Relaxed structures: P-3m1 CaMg2Sb2(10-11) on P-3m1 SrMg2Bi2(10-11)

1 cell of CaMg2Sb2(10-11) on 1 of SrMg2Bi2(10-11), with [1-210] along [1-210]; the film is strained by +4.8% and +3.1% in the plane and −1.7% along its normal. The learned potential PET-MAD placed the film on the substrate, for up to three pairs of terminations. DFT then relaxed up to 6 Å on each side of the interface, with the rest of the substrate held and the rest of the film rigid, and the same atoms of each slab alone.

The interface (12 Bi, 7 Ca, 26 Mg, 14 Sb and 6 Sr atoms), relaxed in r2SCAN+rVV10:
65
Lattice="4.7958 0 0 -2.3979 8.9598 0 0 0 57.6" pbc="T T F"
Mg 2.391 4.413 6.721
Bi -0.006 5.909 7.01
Sr 2.394 8.332 7.444
Bi 2.393 1.738 7.606
Mg -0.004 3.174 8.489
Mg 0.001 6.266 9.944
Bi 2.397 7.78 10.782
Sr 2.398 1.259 11.082
Bi 0 3.685 11.376
Mg 2.398 5.178 12.157
Mg 2.398 8.225 13.688
Bi 2.398 0.758 14.469
Sr 0 3.184 14.763
Bi 2.398 5.61 15.056
Mg 0 7.103 15.837
Mg 2.398 1.19 17.368
Bi 0 2.683 18.149
Sr 2.398 5.109 18.443
Bi 0 7.535 18.736
Mg 0 0.069 19.517
Mg 0 3.115 21.048
Bi 2.398 4.608 21.829
Sr -0.001 7.032 22.12
Bi 0.001 0.495 22.416
Mg 2.401 1.988 23.201
Mg 2.406 5.016 24.739
Bi 0.007 6.516 25.494
Sr -2.39 8.937 25.804
Bi 2.405 2.394 26.112
Mg 0.008 3.897 26.867
Mg 0.011 6.98 28.38
Sb 2.405 8.452 29.087
Ca 2.409 1.911 29.377
Sb 0.007 4.318 29.67
Mg 2.407 5.794 30.375
Mg -2.387 8.936 31.863
Sb 2.406 1.457 32.531
Ca 0.007 3.869 32.844
Sb 2.407 6.275 33.159
Mg 0.01 7.749 33.838
Mg 2.41 1.942 35.311
Sb 0.011 3.433 36.011
Ca 2.409 5.838 36.319
Sb 0.012 8.246 36.63
Mg 0.01 0.78 37.331
Mg 0.012 3.932 38.804
Sb 2.409 5.424 39.504
Ca 0.012 7.828 39.812
Sb 0.012 1.277 40.122
Mg 2.408 2.771 40.823
Mg 2.41 5.923 42.297
Sb 0.011 7.415 42.997
Ca 0.011 0.859 43.305
Sb 2.41 3.268 43.615
Mg 0.01 4.761 44.316
Mg 0.012 7.913 45.79
Sb 0.011 0.445 46.49
Ca 2.413 2.811 46.829
Sb 0.012 5.27 47.097
Mg 2.412 6.776 47.826
Mg 0.017 1.026 49.26
Sb 2.412 2.42 50.097
Ca 0.019 4.758 50.172
Sb 2.416 7.192 50.643
Mg 0.017 8.644 50.879

The slab of P-3m1 SrMg2Bi2(10-11) alone (12 Bi, 12 Mg and 6 Sr atoms), relaxed in r2SCAN+rVV10:
30
Lattice="4.7958 0 0 -2.3979 8.9598 0 0 0 33.6" pbc="T T F"
Mg 2.391 4.413 6.919
Bi -0.006 5.909 7.208
Sr 2.394 8.332 7.641
Bi 2.393 1.738 7.803
Mg -0.004 3.174 8.687
Mg 0.001 6.266 10.142
Bi 2.397 7.78 10.979
Sr 2.398 1.259 11.28
Bi 0 3.685 11.573
Mg 2.398 5.178 12.355
Mg 2.398 8.225 13.886
Bi 2.398 0.758 14.667
Sr 0 3.184 14.96
Bi 2.398 5.61 15.253
Mg 0 7.103 16.035
Mg 2.398 1.19 17.566
Bi 0 2.683 18.347
Sr 2.398 5.109 18.64
Bi 0 7.535 18.933
Mg 0 0.069 19.715
Mg 0 3.115 21.246
Bi 2.398 4.608 22.027
Sr 0 7.017 22.358
Bi -0.002 0.503 22.62
Mg 2.396 2.009 23.446
Mg 2.399 5.114 24.908
Bi 0.002 6.551 25.84
Sr 2.398 8.92 25.929
Bi 2.397 2.366 26.4
Mg -0.001 3.862 26.684

The strained slab of P-3m1 CaMg2Sb2(10-11) alone (7 Ca, 14 Mg and 14 Sb atoms), relaxed in r2SCAN+rVV10:
35
Lattice="4.7958 0 0 -2.3979 8.9598 0 0 0 35.84" pbc="T T F"
Mg 0.01 7.037 6.86
Sb 2.408 8.49 7.105
Ca 2.397 1.955 7.562
Sb 0.011 4.302 7.653
Mg 2.409 5.696 8.501
Mg 2.41 8.901 9.916
Sb 2.407 1.444 10.636
Ca 0.012 3.894 10.91
Sb 2.407 6.278 11.276
Mg 0.01 7.749 11.939
Mg 2.41 1.942 13.412
Sb 0.011 3.433 14.112
Ca 2.409 5.838 14.42
Sb 0.012 8.246 14.731
Mg 0.01 0.78 15.432
Mg 0.012 3.932 16.905
Sb 2.409 5.424 17.605
Ca 0.012 7.828 17.913
Sb 0.012 1.277 18.224
Mg 2.408 2.771 18.924
Mg 2.41 5.923 20.398
Sb 0.011 7.415 21.098
Ca 0.011 0.859 21.406
Sb 2.41 3.268 21.716
Mg 0.01 4.761 22.417
Mg 0.012 7.913 23.891
Sb 0.011 0.445 24.591
Ca 2.413 2.811 24.93
Sb 0.012 5.27 25.198
Mg 2.412 6.776 25.927
Mg 0.017 1.026 27.361
Sb 2.412 2.42 28.198
Ca 0.019 4.758 28.273
Sb 2.416 7.192 28.744
Mg 0.017 8.644 28.98
